Relaxed surfaces of YSi2 (I41/amd)

Miller indices refer to the conventional cell with roughly a = 4.0 Å, c = 14.6 Å. A slab's termination, or an adsorbate's site, needn't be the most stable one. Unless it was free, the lattice is the bulk crystal's, which may come from another functional.

A (105) slab with N added as an adsorbate (NSi32Y16), relaxed in RPBE with the first 26 atoms held:
49
Lattice="7.9232 0 0 -1.9808 12.4586 0 0 0 23.5702" pbc="T T F"
Si 0.99 10.74 6.436
Si 4.951 10.74 6.436
Si 0.991 6.243 6.832
Si 4.952 6.243 6.832
Si 0.992 3.826 6.961
Si 4.954 3.826 6.961
Y -0.991 8.523 7.029
Y 2.971 8.523 7.029
Y 2.971 1.486 7.412
Y 6.932 1.486 7.412
Si -0.991 11.68 7.371
Si 2.971 11.68 7.371
Si 0.99 7.351 8.93
Si 4.952 7.351 8.93
Si 0.99 2.786 9.094
Si 4.951 2.786 9.094
Y 2.972 5.093 9.052
Y 6.933 5.093 9.052
Si 0.992 0.385 9.483
Si 4.953 0.385 9.483
Y 0.989 10.476 9.666
Y 4.951 10.476 9.666
Si -0.991 8.134 9.932
Si 2.971 8.134 9.932
Si 0.991 3.909 11.139
Si 4.952 3.909 11.139
Y 2.968 1.553 11.36
Y 6.93 1.6 11.385
Si -0.993 11.627 11.557
Si 2.973 11.634 11.563
Y 0.984 6.954 12
Y 4.961 6.957 12.008
Si -0.986 9.242 11.986
Si 2.969 9.263 11.963
Si 2.97 4.65 12.181
Si 6.932 4.622 12.203
Si 0.965 0.443 13.526
Si 4.976 0.445 13.532
Y 4.954 10.582 13.637
Y 0.983 10.599 13.671
Si -0.99 8.205 14.113
Si 2.958 8.286 14.109
Si 2.964 5.91 14.208
Y 1.168 3.47 14.257
Y 4.767 3.472 14.255
Si 6.942 5.774 14.267
Si 6.931 1.205 14.628
Si 2.97 0.89 14.949
N 2.968 2.576 15.272

A (105) slab with N added as an adsorbate (NSi32Y16), relaxed in RPBE with the first 26 atoms held:
49
Lattice="7.9232 0 0 -1.9808 12.4586 0 0 0 23.5702" pbc="T T F"
Si 0.99 10.74 6.436
Si 4.951 10.74 6.436
Si 0.991 6.243 6.832
Si 4.952 6.243 6.832
Si 0.992 3.826 6.961
Si 4.954 3.826 6.961
Y -0.991 8.523 7.029
Y 2.971 8.523 7.029
Y 2.971 1.486 7.412
Y 6.932 1.486 7.412
Si -0.991 11.68 7.371
Si 2.971 11.68 7.371
Si 0.99 7.351 8.93
Si 4.952 7.351 8.93
Si 0.99 2.786 9.094
Si 4.951 2.786 9.094
Y 2.972 5.093 9.052
Y 6.933 5.093 9.052
Si 0.992 0.385 9.483
Si 4.953 0.385 9.483
Y 0.989 10.476 9.666
Y 4.951 10.476 9.666
Si -0.991 8.134 9.932
Si 2.971 8.134 9.932
Si 0.991 3.909 11.139
Si 4.952 3.909 11.139
Y 2.978 1.58 11.399
Y 6.92 1.577 11.398
Si -0.99 11.679 11.586
Si 2.962 11.675 11.58
Y 4.955 6.985 11.94
Si -0.98 9.287 11.959
Si 2.965 9.282 11.96
Y 0.992 6.961 12.105
Si 2.999 4.688 12.176
Si 6.905 4.687 12.17
Si 4.947 0.399 13.648
Y 4.946 10.58 13.64
Si 0.995 0.335 13.7
Y 0.994 10.571 13.661
Y 0.986 3.404 14.019
Y 4.952 3.567 14.086
Si -1.062 8.319 14.12
Si 3.03 8.324 14.125
N 0.989 5.686 14.47
Si -0.769 5.892 14.472
Si 2.743 5.902 14.488
Si 6.925 1.266 14.637
Si 2.978 1.264 14.656
